Relaxed structures: P3121 GeO2(10-11) on I41/a HfGeO4(001)

2 cells of GeO2(10-11) on 3 of HfGeO4(001), with [1-210] along [100]; the film is strained by +2.6% and −1.7% in the plane and +0.1% along its normal. The learned potential PET-MAD placed the film on the substrate, for up to three pairs of terminations. DFT then relaxed up to 6 Å on each side of the interface, with the rest of the substrate held and the rest of the film rigid, and the same atoms of each slab alone.

The strained slab of P3121 GeO2(10-11) alone (36 Ge and 72 O atoms), relaxed in r2SCAN+rVV10:
108
Lattice="4.8456 0 0 0 14.5368 0 0 0 33.6" pbc="T T F"
O 2.323 13.831 7.163
O 1.946 6.698 7.256
O 1.337 1.989 7.645
O 4.679 9.042 7.571
O 4.22 4.141 7.666
O 4.81 11.909 7.853
Ge 3.106 5.525 8.104
O 2.38 10.949 8.11
Ge 1.573 12.52 8.138
Ge 0.715 7.62 8.185
Ge 2.043 0.562 8.417
Ge 4.04 10.454 8.445
Ge 0.737 3.4 8.545
O 4.265 6.603 8.835
O 1.901 4.646 8.981
O 1.223 13.812 9.366
O 3.401 1.02 9.451
O 1.573 8.241 9.567
O 0.764 2.585 10.107
O 4.01 10.172 10.192
O 4.204 4.668 11.021
O 1.79 11.874 10.982
Ge 3.501 0.562 11.171
Ge 1.227 7.849 11.233
Ge 2.833 10.542 11.455
O 4.304 13.565 11.492
Ge 0.183 3.234 11.614
O 1.961 6.296 11.553
O 4.405 7.581 11.661
O 1.9 0.286 11.8
Ge 3.634 6.035 11.938
Ge 1.141 13.249 11.892
O 1.84 9.229 12.075
O 4.005 1.926 12.161
O 1.364 3.629 12.856
O 3.787 10.897 12.856
O 3.784 5.505 13.585
O 1.362 12.773 13.585
O 1.76 7.247 14.388
O 4.183 14.515 14.388
Ge 1.169 3.174 14.537
Ge 3.592 10.443 14.537
O 1.937 1.633 14.856
Ge 2.735 5.888 14.926
O 4.359 8.901 14.856
Ge 0.312 13.157 14.926
O 4.36 2.877 14.998
O 1.937 10.145 14.998
Ge 3.592 1.336 15.315
Ge 1.17 8.604 15.315
O 1.751 4.537 15.462
O 4.173 11.805 15.462
O 3.787 6.268 16.266
O 1.364 13.537 16.266
O 3.784 0.876 16.994
O 1.362 8.145 16.994
O 1.76 2.618 17.797
O 4.183 9.886 17.797
Ge 3.592 5.814 17.946
Ge 1.169 13.083 17.946
Ge 2.735 1.26 18.335
O 4.359 4.273 18.266
Ge 0.312 8.528 18.335
O 1.937 11.541 18.266
O 1.937 5.517 18.407
O 4.36 12.785 18.407
Ge 1.17 3.976 18.724
Ge 3.592 11.244 18.724
O 4.173 7.176 18.872
O 1.751 14.445 18.872
O 3.787 1.64 19.676
O 1.364 8.908 19.676
O 1.362 3.516 20.404
O 3.784 10.785 20.404
O 4.183 5.258 21.207
O 1.76 12.526 21.207
Ge 3.653 1.132 21.328
Ge 1.23 8.4 21.328
O 2.066 6.909 21.546
O 4.489 14.177 21.546
Ge 0.396 4.003 21.756
Ge 2.819 11.271 21.756
O 2.032 0.888 21.891
O 4.455 8.157 21.891
Ge 3.654 6.606 22.212
Ge 1.231 13.875 22.212
O 4.27 2.53 22.378
O 1.847 9.799 22.378
O 1.49 4.505 22.978
O 3.913 11.773 22.978
O 3.883 6.058 23.825
O 1.46 13.327 23.825
O 4.34 0.537 24.283
Ge 3.951 2.187 24.347
O 1.917 7.805 24.283
Ge 1.528 9.456 24.347
O 2.284 2.482 24.608
O 4.707 9.75 24.608
Ge 1.501 4.058 24.691
Ge 3.924 11.326 24.691
O 4.737 3.514 25.116
O 2.314 10.782 25.116
Ge 3.038 6.73 25.285
Ge 0.616 13.999 25.285
O 2.022 5.32 25.705
O 4.445 12.588 25.705
O 1.486 0.223 26.457
O 3.909 7.491 26.457
